Relaxed point defects in CdZn3Te4 (R3m)

Each is one defect in a periodic cell, named by the atoms that it adds and removes. Nearby atoms may have rearranged, and its site needn't be the most stable one. Unless it was free, the lattice is the bulk crystal's, which may come from another functional.

One Te vacancy (Cd8Te31Zn24), relaxed in r2SCAN+rVV10:
63
Lattice="2.1829 -11.3425 0 -6.5486 -26.4659 0 2.1829 -16.3836 -14.3744" pbc="T T T"
Te -2.211 -46.64 -11.666
Te 2.209 -31.522 -11.668
Te 2.174 -23.907 -11.661
Te -2.199 -39.058 -11.581
Te 0.004 -35.289 -11.593
Te -2.18 -31.519 -11.587
Te 0.005 -27.721 -11.585
Te 2.187 -16.385 -11.594
Zn -2.198 -34.058 -10.773
Zn 0.029 -30.264 -10.791
Zn 2.196 -26.433 -10.785
Zn -2.186 -41.582 -10.749
Zn -4.405 -37.782 -10.739
Zn -0.012 -37.804 -10.737
Zn 0.021 -22.663 -10.733
Zn 2.181 -18.937 -10.746
Te -2.167 -41.587 -8.092
Te -4.371 -37.796 -8.085
Te -2.18 -34.045 -8.103
Te 0.004 -30.257 -8.121
Te -2.187 -26.462 -8.08
Te -0.012 -22.68 -8.081
Te 2.183 -18.913 -8.093
Te 0.003 -15.106 -8.118
Zn -4.358 -40.317 -7.27
Zn -4.355 -32.778 -7.28
Zn -0.006 -17.641 -7.288
Zn -2.191 -36.555 -7.198
Zn -0.008 -32.763 -7.213
Zn -2.162 -28.98 -7.231
Zn 0.001 -25.202 -7.237
Zn 2.17 -21.435 -7.214
Te -4.323 -32.794 -4.61
Te -2.155 -28.971 -4.573
Te -0.006 -25.201 -4.59
Te -0.029 -17.675 -4.612
Te 2.2 -13.824 -4.598
Te -0.008 -10.11 -4.559
Te -2.201 -36.553 -4.538
Te -2.193 -21.407 -4.549
Zn 2.189 -16.389 -4.308
Zn -4.395 -35.309 -3.669
Zn -2.179 -31.473 -3.674
Zn -4.323 -27.729 -3.653
Zn -2.188 -23.941 -3.718
Zn 0.013 -20.195 -3.654
Zn -2.173 -16.355 -3.68
Zn -0.02 -12.625 -3.675
Te -4.569 -35.092 -1.058
Te -2.452 -31.43 -1.063
Te -2.153 -23.96 -1.088
Te -1.923 -16.358 -1.066
Te 0.109 -12.84 -1.061
Te -4.405 -27.887 -1.032
Te 0.113 -20.046 -1.032
Cd -4.377 -37.698 -0.057
Cd -5.076 -30.599 -0.132
Cd -2.289 -18.944 -0.055
Cd 0.693 -15.524 -0.13
Cd -0.053 -6.771 -0.127
Cd -2.103 -26.575 -0.033
Cd -4.381 -22.676 -0.037
Cd -2.047 -11.353 -0.031
